Relaxed structures from a DFT study of interstitial H in amorphous In-Ga-Zn oxide (In:Ga:Zn = 4:2:3)

They can include metastable forms and reference structures, such as a clean host or a free molecule. Learned potentials proposed many of the starting structures, and made any amorphous part.

A periodic cell (Ga16HIn32O96Zn24, charge +1), relaxed in r2SCAN:
169
Lattice="12.9624 0 0 0 12.9624 0 0 0 12.9624" pbc="T T T"
Ga 0.817 9.097 0.021
In 1.089 5.669 0.27
O 2.358 10.089 0.297
Zn 4.647 4.221 0.463
Zn 2.652 1.706 0.679
Zn 1.554 11.868 0.676
O 9.549 12.312 0.664
Zn 4.984 11.775 0.784
O 12.634 12.008 0.79
Ga 9.601 1.134 1.02
In 6.307 1.694 1.001
O 9.693 5.153 0.97
O 12.867 4.14 1.204
O 7.596 7.587 1.235
O 12.429 9.058 1.231
O 3.123 12.767 1.196
In 9.735 7.347 1.319
O 4.059 7.353 1.333
Zn 5.929 6.666 1.428
In 7.446 9.639 1.365
In 10.997 10.775 1.39
O 11.235 1.736 1.522
O 6.3 3.664 1.474
Zn 3.475 9.194 1.723
O 1.052 1.837 1.773
O 5.227 10.097 1.844
Zn 11.174 4.772 2.032
O 9.555 9.413 2.102
O 5.569 0.109 2.224
O 8.2 1.272 2.248
O 1.169 6.383 2.168
O 3.725 4.264 2.336
In 12.611 0.334 2.562
O 11.174 6.778 2.731
In 3.116 6.24 2.853
Ga 0.374 3.222 2.984
In 0.022 7.962 2.967
O 2.089 8.838 3.049
Zn 7.339 12.636 3.024
Ga 6.305 4.122 3.235
O 6.065 5.943 3.243
O 7.524 10.746 3.223
O 11.157 11.943 3.191
In 3.472 12.781 3.2
O 11.77 4.066 3.732
Ga 3.428 3.192 3.815
O 1.321 12.261 3.76
O 7.897 3.74 4.03
Zn 9.066 9.723 4.033
In 5.657 10.23 4.045
Zn 8.623 1.921 4.069
O 1.725 3.855 4.118
Zn 1.7 10.402 4.109
O 12.89 1.726 4.165
O 3.262 1.431 4.428
O 12.618 9.527 4.41
O 3.808 11.124 4.391
O 5.177 3.252 4.481
Zn 11.208 5.858 4.465
Ga 6.738 7.071 4.512
O 5.328 8.247 4.537
O 8.324 7.995 4.614
O 7.357 0.505 4.843
H 1.939 8.438 4.751
O 3.023 6.225 4.899
O 12.928 6.694 4.997
In 11.71 11.333 5.089
Zn 11.522 2.615 5.214
In 1.288 0.648 5.506
In 5.708 1.573 5.618
O 9.687 2.259 5.634
In 1.279 5.215 5.63
O 9.686 10.805 5.591
O 1.977 8.812 5.668
O 9.919 5.599 5.812
O 6.345 10.898 5.934
In 8.214 4.283 5.962
In 3.852 7.828 5.954
Zn 8.003 11.907 5.975
O 12.34 0.004 6.193
O 6.991 6.129 6.155
In 12.899 8.365 6.276
Zn 4.086 11.332 6.395
O 12.566 3.791 6.554
In 8.923 7.355 6.563
O 4.795 0.235 6.878
O 2.281 12.071 6.875
O 6.928 2.692 6.979
O 10.899 7.934 7.048
O 1.917 1.881 7.067
O 12.453 10.286 7.058
O 4.224 9.515 7.167
Zn 10.973 4.608 7.273
O 1.917 4.759 7.552
O 4.426 6.658 7.559
O 8.365 9.229 7.586
Zn 6.366 9.826 7.551
In 10.356 9.946 7.604
In 8.953 1.864 7.661
Ga 0.906 3.208 7.825
O 9.183 3.973 7.78
O 7.946 12.872 7.846
Zn 3.207 0.738 7.943
Zn 11.758 0.061 8.022
Ga 6.327 6.412 7.989
In 1.131 10.964 8.168
O 0.318 7.67 8.277
Zn 5.965 12.75 8.428
O 10.755 1.595 8.547
O 8.22 6.574 8.511
O 10.456 11.684 8.617
In 3.603 5.149 8.738
O 6.171 8.161 8.722
Ga 6.409 3.036 8.797
O 5.799 4.764 8.783
Ga 11.51 7.332 8.848
O 11.017 5.54 8.981
In 4.14 8.609 9.073
O 5.7 10.979 9.109
O 5.532 1.512 9.285
Ga 8.837 12.074 9.278
Zn 8.982 4.998 9.425
O 0.113 12.335 9.356
O 0.348 2.683 9.464
O 2.218 9.723 9.501
In 8.249 8.471 9.624
O 10.417 8.74 9.569
O 8.022 2.634 9.682
O 3.111 0.312 9.817
O 3.336 3.491 9.901
O 3.138 6.884 10.008
Zn 11.415 2.29 10.138
In 1.173 7.809 10.21
O 8.25 10.65 10.297
In 1.21 0.964 10.39
Zn 11.966 5.2 10.668
O 12.171 7.195 10.719
O 9.043 0.083 10.854
In 4.644 1.033 11.115
In 6.186 10.291 11.077
Ga 8.09 1.625 11.19
Ga 2.233 3.892 11.243
O 4.333 9.098 11.201
In 2.989 10.836 11.211
O 0.793 5.035 11.258
O 8.499 5.158 11.267
O 7.14 8.361 11.342
O 12.157 0.971 11.448
Ga 11.131 8.775 11.373
O 12.93 9.619 11.383
In 12.321 11.791 11.436
O 11.144 3.663 11.584
O 1.473 12.178 11.686
O 4.719 11.872 11.826
O 6.596 1.029 12.032
Zn 7.419 6.603 11.999
O 10.621 10.619 11.993
Ga 8.929 11.512 12.023
O 1.603 2.326 12.05
In 3.888 7.052 12.089
O 1.684 7.575 12.337
O 9.942 7.845 12.341
Ga 9.507 4.171 12.421
O 3.035 4.999 12.584
O 5.633 5.929 12.574
O 8.937 2.379 12.683
O 7.277 10.983 12.802
O 4.361 2.207 12.912
In 12.556 2.419 12.953

A periodic cell (Ga16HIn32O96Zn24, charge +1), relaxed in HSE06:
169
Lattice="12.9624 0 0 0 12.9624 0 0 0 12.9624" pbc="T T T"
Ga 0.82 9.084 0.022
In 1.09 5.665 0.268
O 2.365 10.071 0.293
Zn 4.626 4.203 0.477
Zn 2.636 1.682 0.664
Zn 1.556 11.845 0.67
O 9.55 12.304 0.655
Zn 4.957 11.773 0.794
O 12.637 12.01 0.787
Ga 9.597 1.125 1.012
In 6.297 1.693 1.005
O 9.69 5.164 0.956
O 12.868 4.142 1.198
O 3.11 12.758 1.216
O 4.051 7.34 1.337
In 9.706 7.36 1.321
O 7.588 7.64 1.33
O 12.458 9.088 1.251
Zn 5.94 6.686 1.43
In 7.451 9.673 1.395
In 11.005 10.781 1.386
O 11.235 1.72 1.501
O 6.271 3.644 1.501
Zn 3.478 9.181 1.737
O 1.032 1.839 1.766
O 5.223 10.105 1.865
Zn 11.189 4.811 2.009
O 1.164 6.408 2.144
O 9.563 9.438 2.102
O 5.558 0.12 2.216
O 8.202 1.267 2.241
O 3.726 4.273 2.363
In 12.608 0.337 2.555
O 11.166 6.799 2.722
In 3.095 6.236 2.846
Ga 0.354 3.217 2.98
In 0.019 7.973 2.967
Zn 7.315 12.651 3.034
O 2.085 8.839 3.06
O 7.511 10.756 3.245
O 11.185 11.934 3.185
In 3.458 12.775 3.211
Ga 6.264 4.119 3.257
O 6.072 5.941 3.25
O 11.755 4.071 3.714
Ga 3.398 3.186 3.822
O 1.316 12.252 3.764
Zn 9.063 9.716 4.035
Zn 8.614 1.928 4.068
O 7.846 3.724 4.064
O 1.702 3.874 4.103
In 5.655 10.225 4.062
Zn 1.688 10.394 4.125
O 12.871 1.721 4.158
O 3.186 1.431 4.387
O 12.623 9.522 4.426
O 3.822 11.136 4.395
O 5.144 3.218 4.493
Zn 11.215 5.865 4.455
Ga 6.749 7.067 4.515
O 8.329 7.992 4.633
O 5.348 8.252 4.569
H 1.947 8.434 4.749
O 7.355 0.511 4.85
O 3.014 6.243 4.884
O 12.932 6.697 5.005
In 11.71 11.325 5.081
Zn 11.516 2.64 5.205
In 1.273 0.644 5.493
In 5.747 1.592 5.649
O 9.682 2.268 5.638
In 1.285 5.225 5.62
O 9.699 10.803 5.588
O 1.983 8.796 5.666
O 9.92 5.606 5.808
O 6.342 10.9 5.942
In 8.232 4.287 5.966
In 3.855 7.826 5.955
Zn 8.004 11.906 5.983
O 7.005 6.122 6.155
O 12.354 12.93 6.192
In 12.909 8.364 6.282
Zn 4.085 11.337 6.401
O 12.565 3.8 6.553
In 8.932 7.354 6.566
O 4.8 0.261 6.876
O 2.282 12.07 6.892
O 1.9 1.875 7.041
O 6.94 2.704 6.998
O 10.906 7.935 7.049
O 12.469 10.27 7.077
O 4.213 9.506 7.177
Zn 10.979 4.63 7.273
O 1.93 4.749 7.524
O 4.43 6.646 7.541
O 8.38 9.225 7.581
Zn 6.363 9.825 7.556
In 10.368 9.938 7.594
In 8.96 1.874 7.67
Ga 0.911 3.206 7.807
O 9.195 3.973 7.776
O 7.954 12.882 7.85
Zn 3.195 0.747 7.93
Zn 11.754 0.048 8.021
Ga 6.328 6.406 7.977
In 1.131 10.972 8.178
O 0.329 7.668 8.273
Zn 5.97 12.758 8.427
O 8.22 6.583 8.501
O 10.742 1.571 8.561
O 10.442 11.671 8.591
In 3.596 5.168 8.725
O 6.166 8.153 8.706
Ga 6.413 3.041 8.812
O 5.8 4.767 8.784
Ga 11.524 7.341 8.848
O 11.023 5.555 8.982
In 4.149 8.612 9.076
O 5.715 10.98 9.121
O 5.551 1.514 9.31
Ga 8.84 12.069 9.274
O 0.361 2.667 9.443
Zn 9.002 5.014 9.409
O 0.114 12.33 9.367
O 2.225 9.735 9.509
In 8.262 8.478 9.599
O 10.423 8.735 9.569
O 8.024 2.627 9.684
O 3.111 0.368 9.818
O 3.324 3.54 9.893
O 3.138 6.902 9.999
Zn 11.438 2.28 10.134
In 1.181 7.832 10.198
O 8.257 10.641 10.287
In 1.211 0.961 10.395
Zn 11.966 5.215 10.676
O 12.195 7.21 10.703
O 9.021 0.071 10.851
In 4.654 1.014 11.121
In 6.202 10.267 11.072
Ga 8.086 1.62 11.19
Ga 2.225 3.893 11.242
O 4.349 9.085 11.197
In 2.999 10.809 11.23
O 0.782 5.022 11.281
O 8.499 5.132 11.25
O 7.165 8.328 11.306
Ga 11.145 8.786 11.368
O 12.941 9.62 11.392
In 12.343 11.794 11.448
O 12.179 0.968 11.454
O 11.143 3.665 11.58
O 1.494 12.163 11.678
O 4.719 11.857 11.826
Zn 7.342 6.537 11.888
O 6.595 1.042 12.046
O 1.594 2.33 12.045
O 10.641 10.635 11.974
Ga 8.94 11.501 12.014
In 3.867 7.045 12.094
O 1.684 7.568 12.325
Ga 9.509 4.167 12.419
O 10.007 7.85 12.371
O 3.026 4.999 12.587
O 5.611 5.936 12.581
O 8.944 2.374 12.674
O 7.297 10.942 12.783
O 4.352 2.191 12.903
In 12.553 2.422 12.952

A periodic cell (Ga16HIn32O96Zn24, charge +1), relaxed in r2SCAN:
169
Lattice="12.9624 0 0 0 12.9624 0 0 0 12.9624" pbc="T T T"
In 1.121 5.64 0.197
O 2.36 10.065 0.303
Zn 4.632 4.255 0.449
Zn 2.66 1.688 0.621
Zn 1.552 11.845 0.637
O 9.564 12.322 0.639
Zn 5.018 11.785 0.764
O 12.643 12.012 0.755
O 9.77 5.169 0.925
Ga 9.622 1.147 0.991
In 6.319 1.725 0.993
O 12.905 4.117 1.11
O 4.075 7.407 1.239
O 7.606 7.599 1.197
O 12.48 9.072 1.234
O 3.122 12.751 1.155
In 9.743 7.363 1.295
In 7.47 9.656 1.348
Zn 5.927 6.698 1.39
In 11.019 10.783 1.356
O 11.273 1.729 1.467
O 6.257 3.686 1.497
O 1.079 1.828 1.734
Zn 3.492 9.233 1.732
O 5.249 10.114 1.841
Zn 11.271 4.835 1.987
O 1.143 6.405 2.091
O 9.57 9.431 2.089
O 5.574 0.126 2.184
O 8.222 1.299 2.22
O 3.718 4.427 2.328
In 12.655 0.314 2.518
O 11.174 6.834 2.713
In 3.073 6.428 2.803
Ga 0.358 3.205 2.938
In 0.059 7.973 2.97
Zn 7.333 12.671 2.999
Ga 6.282 4.199 3.24
O 6.035 6.021 3.231
O 2.301 8.659 3.215
O 7.539 10.782 3.193
O 11.167 11.967 3.163
In 3.438 12.727 3.163
Ga 3.435 3.228 3.716
O 11.896 4.181 3.694
O 1.339 12.176 3.795
Zn 8.632 1.951 4.044
O 7.862 3.754 4.026
Zn 9.066 9.766 4.018
In 5.688 10.243 4.034
O 12.924 1.714 4.114
O 1.738 3.847 4.06
O 3.362 1.452 4.319
O 12.647 9.538 4.35
Zn 1.762 10.244 4.327
Zn 11.144 5.884 4.41
O 3.835 11.118 4.394
O 5.118 3.416 4.522
Ga 6.646 7.143 4.538
O 8.236 8.071 4.618
O 5.209 8.288 4.572
O 7.314 0.569 4.801
O 2.973 6.257 4.95
O 12.92 6.726 4.971
In 11.726 11.372 5.053
H 3.681 5.708 5.325
In 1.35 0.647 5.467
Zn 11.585 2.11 5.474
In 0.966 5.039 5.541
In 5.665 1.653 5.554
O 9.681 2.2 5.628
O 9.681 10.868 5.561
O 9.895 5.616 5.783
In 3.589 8.165 5.916
O 6.372 10.957 5.896
Zn 8.005 11.983 5.93
In 8.183 4.306 5.951
O 12.267 0.18 6.136
O 6.956 6.139 6.115
O 1.846 9.288 6.145
In 12.885 8.412 6.231
Zn 4.152 11.456 6.369
In 8.905 7.38 6.531
O 12.519 3.64 6.557
O 2.316 12.182 6.839
O 4.826 0.322 6.872
O 12.352 10.405 6.948
O 1.995 1.95 6.975
O 6.9 2.729 6.956
O 10.88 7.972 6.998
Zn 10.953 4.564 7.209
O 4.312 9.67 7.192
O 1.82 4.815 7.427
O 4.337 6.749 7.36
Zn 6.379 9.891 7.534
O 8.343 9.254 7.566
In 10.326 9.983 7.569
In 8.928 1.872 7.656
O 9.172 3.974 7.749
Ga 0.963 3.2 7.824
O 7.961 12.886 7.831
Zn 3.221 0.797 7.941
Ga 6.261 6.458 7.903
In 1.243 10.795 7.929
Zn 11.806 12.951 8.033
O 0.268 7.754 8.262
Zn 5.983 12.82 8.418
O 10.763 1.558 8.477
O 8.189 6.583 8.455
In 3.526 5.244 8.596
O 5.716 4.819 8.684
O 6.138 8.162 8.681
O 10.476 11.666 8.682
Ga 6.369 3.096 8.764
Ga 11.482 7.34 8.803
O 11.022 5.538 8.903
In 4.132 8.642 9.034
O 5.77 11.048 9.108
O 0.223 12.217 9.239
O 5.523 1.569 9.291
Ga 8.833 12.081 9.27
O 0.358 2.62 9.417
Zn 8.98 5.027 9.382
O 10.391 8.732 9.535
O 2.237 9.71 9.466
In 8.228 8.468 9.588
O 7.991 2.681 9.659
O 3.211 3.543 9.685
O 3.152 0.316 9.803
O 3.135 6.911 9.935
Zn 11.419 2.255 10.072
In 1.149 7.821 10.174
In 1.221 0.896 10.326
O 8.272 10.65 10.295
Zn 11.961 5.188 10.603
O 12.141 7.177 10.688
O 9.026 0.11 10.833
In 4.669 1.011 11.118
Ga 2.225 3.874 11.134
In 6.203 10.307 11.06
Ga 8.084 1.66 11.165
O 0.794 5.028 11.177
O 8.539 5.184 11.238
O 4.347 9.111 11.165
In 3 10.828 11.172
O 7.119 8.358 11.299
Ga 11.113 8.761 11.334
O 12.934 9.578 11.35
In 12.34 11.733 11.31
O 12.177 0.919 11.364
O 11.158 3.633 11.513
O 1.475 12.138 11.648
O 4.726 11.866 11.813
O 6.61 1.045 12.03
O 1.627 2.303 11.972
Zn 7.45 6.621 11.989
In 3.912 7.057 12.019
O 10.64 10.619 11.963
Ga 8.947 11.526 12
O 1.697 7.558 12.283
O 9.907 7.88 12.321
Ga 9.549 4.182 12.383
O 3.054 4.98 12.474
O 5.651 5.932 12.545
O 8.945 2.403 12.659
O 7.29 10.996 12.786
O 4.37 2.226 12.893
In 12.575 2.386 12.877
Ga 0.828 9.069 12.95

A periodic cell (Ga16HIn32O96Zn24, charge +1), relaxed in HSE06:
169
Lattice="12.9624 0 0 0 12.9624 0 0 0 12.9624" pbc="T T T"
In 1.107 5.637 0.196
O 2.371 10.05 0.291
Zn 4.6 4.239 0.476
Zn 2.637 1.667 0.614
Zn 1.553 11.821 0.633
O 9.567 12.314 0.628
Zn 4.986 11.793 0.774
O 12.647 12.014 0.753
O 9.734 5.181 0.899
Ga 9.613 1.138 0.979
In 6.305 1.727 0.995
O 12.886 4.126 1.098
O 4.071 7.394 1.246
O 12.507 9.103 1.249
O 3.104 12.744 1.18
In 9.704 7.373 1.294
O 7.593 7.659 1.303
O 11.266 1.713 1.446
Zn 5.942 6.713 1.394
In 7.474 9.696 1.378
In 11.028 10.789 1.355
O 6.222 3.669 1.524
O 1.047 1.839 1.726
Zn 3.505 9.225 1.734
Zn 11.244 4.848 1.95
O 5.248 10.131 1.858
O 1.126 6.426 2.07
O 9.579 9.458 2.085
O 5.563 0.142 2.179
O 8.222 1.3 2.211
O 3.714 4.443 2.372
In 12.647 0.32 2.51
O 11.153 6.84 2.697
In 3.041 6.437 2.797
Ga 0.315 3.207 2.941
In 0.033 7.972 2.962
Zn 7.31 12.689 3.005
O 6.043 6.013 3.245
O 2.292 8.654 3.193
O 7.529 10.796 3.214
O 11.2 11.953 3.162
In 3.415 12.721 3.178
Ga 6.23 4.19 3.264
Ga 3.381 3.222 3.731
O 11.822 4.15 3.654
O 1.329 12.152 3.804
Zn 8.631 1.96 4.042
O 1.693 3.884 4.048
Zn 9.07 9.762 4.016
In 5.69 10.243 4.049
O 12.91 1.706 4.107
O 7.799 3.729 4.069
O 3.231 1.452 4.275
Zn 1.759 10.218 4.325
Zn 11.155 5.864 4.392
O 12.641 9.513 4.361
O 3.853 11.131 4.396
O 5.075 3.354 4.526
Ga 6.658 7.141 4.539
O 8.241 8.072 4.637
O 5.229 8.296 4.6
O 7.322 0.57 4.809
O 2.988 6.27 4.943
O 12.92 6.709 4.982
In 11.743 11.362 5.048
H 3.699 5.722 5.301
In 1.342 0.637 5.453
Zn 11.585 2.106 5.476
In 5.724 1.67 5.594
O 9.681 2.197 5.635
In 0.995 5.057 5.567
O 9.704 10.864 5.555
O 9.893 5.627 5.774
In 3.612 8.161 5.939
O 6.372 10.957 5.906
Zn 8.014 11.976 5.937
In 8.197 4.318 5.957
O 12.275 0.162 6.128
O 6.965 6.137 6.117
O 1.864 9.258 6.13
In 12.903 8.407 6.229
Zn 4.151 11.457 6.372
In 8.919 7.385 6.529
O 12.53 3.659 6.552
O 2.314 12.174 6.848
O 4.83 0.342 6.863
O 12.378 10.395 6.948
O 1.974 1.937 6.959
O 6.916 2.748 6.976
O 10.893 7.976 6.996
Zn 10.961 4.585 7.197
O 4.306 9.668 7.215
O 1.847 4.797 7.429
O 4.343 6.735 7.361
Zn 6.38 9.893 7.544
In 10.344 9.977 7.55
O 8.364 9.254 7.56
In 8.943 1.88 7.664
O 9.186 3.974 7.74
Ga 0.964 3.192 7.812
O 7.967 12.899 7.833
Zn 3.213 0.802 7.926
Ga 6.268 6.456 7.896
In 1.244 10.806 7.945
Zn 11.805 12.944 8.031
O 0.286 7.758 8.255
O 8.197 6.598 8.442
Zn 5.989 12.828 8.418
O 10.764 1.55 8.486
In 3.535 5.256 8.608
O 10.458 11.661 8.638
O 5.731 4.824 8.695
O 6.139 8.158 8.668
Ga 6.382 3.1 8.782
Ga 11.502 7.354 8.799
O 11.036 5.555 8.896
In 4.147 8.646 9.049
O 5.791 11.053 9.125
O 5.54 1.573 9.31
Ga 8.834 12.072 9.261
O 0.22 12.214 9.253
O 0.377 2.61 9.406
Zn 9.01 5.051 9.355
O 10.406 8.732 9.533
O 2.249 9.722 9.474
In 8.252 8.481 9.565
O 8 2.661 9.654
O 3.23 3.585 9.712
O 3.15 0.371 9.803
O 3.139 6.928 9.939
Zn 11.443 2.248 10.073
In 1.16 7.843 10.166
In 1.224 0.896 10.334
O 8.284 10.639 10.285
Zn 11.968 5.201 10.603
O 12.168 7.192 10.667
O 9.005 0.094 10.826
In 4.673 1.009 11.12
Ga 2.221 3.876 11.145
In 6.223 10.287 11.058
Ga 8.081 1.65 11.162
O 0.79 5.021 11.193
O 8.528 5.154 11.204
O 4.365 9.103 11.169
In 3.013 10.808 11.193
O 7.151 8.327 11.265
Ga 11.134 8.773 11.327
In 12.366 11.739 11.33
O 12.197 0.919 11.373
O 12.95 9.581 11.359
O 11.154 3.642 11.505
O 1.498 12.13 11.643
O 4.726 11.861 11.812
Zn 7.354 6.542 11.857
O 10.664 10.636 11.941
O 6.603 1.068 12.038
O 1.615 2.308 11.973
In 3.884 7.05 12.035
Ga 8.962 11.514 11.99
O 1.694 7.551 12.275
O 9.979 7.884 12.347
Ga 9.541 4.178 12.368
O 3.036 4.982 12.495
O 8.953 2.396 12.643
O 5.623 5.936 12.551
O 7.313 10.959 12.764
O 4.354 2.21 12.891
In 12.571 2.391 12.881
Ga 0.835 9.058 12.953

A periodic cell (Ga16HIn32O96Zn24, charge +1), relaxed in r2SCAN:
169
Lattice="12.9624 0 0 0 12.9624 0 0 0 12.9624" pbc="T T T"
Ga 0.822 9.045 0.025
In 1.155 5.6 0.25
O 2.359 10.051 0.29
Zn 4.627 4.226 0.488
Zn 2.657 1.674 0.655
Zn 1.564 11.833 0.664
O 9.565 12.295 0.664
Zn 5.013 11.77 0.806
O 12.647 11.978 0.781
O 9.707 5.134 0.949
Ga 9.623 1.116 1.016
In 6.319 1.705 1.012
O 12.883 4.104 1.174
O 7.602 7.571 1.217
O 12.446 9.031 1.243
O 3.128 12.734 1.198
In 9.738 7.331 1.313
O 4.069 7.35 1.289
Zn 5.929 6.661 1.426
In 7.456 9.627 1.37
In 11.013 10.749 1.401
O 11.265 1.706 1.501
O 6.277 3.673 1.495
Zn 3.507 9.198 1.703
O 1.068 1.809 1.75
O 5.25 10.091 1.857
Zn 11.202 4.768 2.002
O 1.156 6.337 2.143
O 9.56 9.394 2.108
O 5.583 0.116 2.217
O 8.219 1.278 2.237
O 3.703 4.369 2.347
In 12.649 0.297 2.555
O 11.172 6.749 2.717
In 3.089 6.39 2.899
Ga 0.37 3.205 2.96
In 0.043 7.914 2.971
Zn 7.346 12.643 3.017
O 2.183 8.733 3.053
Ga 6.271 4.16 3.248
O 7.537 10.755 3.223
O 11.16 11.948 3.183
In 3.42 12.724 3.212
O 6.036 5.981 3.26
O 11.766 4.042 3.714
Ga 3.402 3.214 3.764
O 1.319 12.154 3.807
O 7.854 3.744 4.044
Zn 9.069 9.726 4.038
O 12.918 1.705 4.14
Zn 8.627 1.948 4.052
O 1.704 3.848 4.112
In 5.685 10.237 4.065
Zn 1.657 10.2 4.18
O 12.56 9.5 4.347
O 3.212 1.439 4.369
Zn 11.184 5.832 4.446
O 5.134 3.266 4.47
O 3.886 11.173 4.471
Ga 6.634 7.112 4.565
O 8.235 8.038 4.637
O 5.228 8.288 4.579
O 7.362 0.531 4.832
O 2.931 6.334 4.946
O 12.891 6.698 4.989
In 11.735 11.354 5.079
Zn 11.532 2.558 5.202
In 1.33 0.675 5.505
In 5.718 1.6 5.584
O 9.685 2.264 5.626
In 1.24 5.22 5.596
O 9.688 10.835 5.575
O 9.899 5.595 5.802
In 3.586 8.071 5.911
In 8.194 4.298 5.969
O 1.863 9.286 6.01
O 6.372 10.97 5.956
Zn 8.041 11.947 5.966
O 12.366 0.054 6.178
O 6.957 6.134 6.159
In 12.912 8.401 6.226
H 2.136 11.043 6.185
O 12.557 3.737 6.539
In 8.915 7.361 6.545
Zn 4.312 11.455 6.455
O 2.203 11.857 6.739
O 4.752 0.366 6.923
O 6.916 2.719 6.971
O 10.895 7.937 7.025
O 12.357 10.33 7.012
O 1.981 1.835 7.137
Zn 10.972 4.588 7.247
O 4.311 9.622 7.199
O 1.864 4.766 7.513
O 4.347 6.803 7.506
O 8.349 9.232 7.583
Zn 6.387 9.857 7.577
In 10.325 9.951 7.583
In 8.959 1.871 7.658
Ga 0.908 3.185 7.811
O 9.178 3.973 7.789
Ga 6.281 6.473 7.949
O 7.941 12.905 7.855
Zn 11.776 0.025 8.011
Zn 3.52 1.368 8.227
In 1.068 10.757 8.189
O 0.307 7.772 8.288
Zn 5.983 12.828 8.43
O 10.76 1.567 8.536
O 8.206 6.585 8.484
In 3.564 5.217 8.64
O 10.436 11.688 8.607
O 5.743 4.818 8.721
Ga 6.401 3.103 8.775
Ga 11.511 7.346 8.819
O 6.173 8.177 8.753
O 11.037 5.544 8.942
In 4.125 8.579 9.033
O 5.781 11.069 9.127
O 5.389 1.63 9.237
Ga 8.825 12.072 9.282
O 0.138 12.246 9.324
O 0.349 2.64 9.446
Zn 9.013 5.048 9.404
O 2.233 9.665 9.531
In 8.258 8.459 9.624
O 10.418 8.736 9.561
O 7.965 2.59 9.663
O 3.233 3.47 9.695
O 3.145 0.356 9.848
O 3.135 6.854 10.002
Zn 11.424 2.262 10.121
In 1.169 7.743 10.226
O 8.277 10.634 10.304
In 1.207 0.899 10.353
Zn 11.967 5.182 10.647
O 12.156 7.166 10.706
O 9.044 0.074 10.859
Ga 2.224 3.847 11.137
In 6.206 10.276 11.072
In 4.661 0.97 11.173
Ga 8.104 1.619 11.19
O 0.807 5.022 11.213
O 8.515 5.144 11.245
O 4.362 9.071 11.174
In 3.003 10.775 11.233
O 12.173 0.925 11.42
O 7.164 8.354 11.35
Ga 11.131 8.748 11.367
O 12.936 9.575 11.386
In 12.335 11.744 11.433
O 11.159 3.637 11.56
O 1.488 12.132 11.668
O 4.728 11.831 11.848
O 6.602 1.032 12.026
O 1.623 2.298 12.003
Zn 7.446 6.598 12.012
O 10.632 10.591 12.001
Ga 8.944 11.493 12.026
In 3.919 7.026 12.063
O 1.701 7.531 12.337
O 9.94 7.82 12.333
Ga 9.527 4.159 12.399
O 3.068 4.934 12.48
O 5.657 5.911 12.57
O 8.948 2.37 12.678
O 7.289 10.972 12.805
O 4.371 2.189 12.93
In 12.578 2.378 12.927
